Relaxed surfaces of AcBaTiS4 (P4/nmm)

Miller indices refer to the conventional cell with roughly a = 4.9 Å, c = 15.6 Å. A slab's termination, or an adsorbate's site, needn't be the most stable one. Unless it was free, the lattice is the bulk crystal's, which may come from another functional.

A (001) slab (4 Ac, 4 Ba, 16 S and 4 Ti atoms), relaxed in r2SCAN:
28
Lattice="6.9377 0 0 0 6.9375 0 0 0 28.8697" pbc="T T F"
S 1.734 0 7.875
S 5.203 3.469 7.875
Ba 5.203 0 8.595
Ba 1.734 3.469 8.595
Ti 1.734 0 10.128
Ti 5.203 3.469 10.128
S 0 1.734 10.677
S 3.469 1.734 10.677
S 0 5.203 10.677
S 3.469 5.203 10.677
Ac 5.203 0 12.856
Ac 1.734 3.469 12.856
S 0 1.734 14.435
S 3.469 1.734 14.435
S 0 5.203 14.435
S 3.469 5.203 14.435
Ac 1.734 0 16.014
Ac 5.203 3.469 16.014
S 0 1.734 18.193
S 3.469 1.734 18.193
S 0 5.203 18.193
S 3.469 5.203 18.193
Ti 5.203 0 18.742
Ti 1.734 3.469 18.742
Ba 1.734 0 20.275
Ba 5.203 3.469 20.275
S 5.203 0 20.995
S 1.734 3.469 20.995
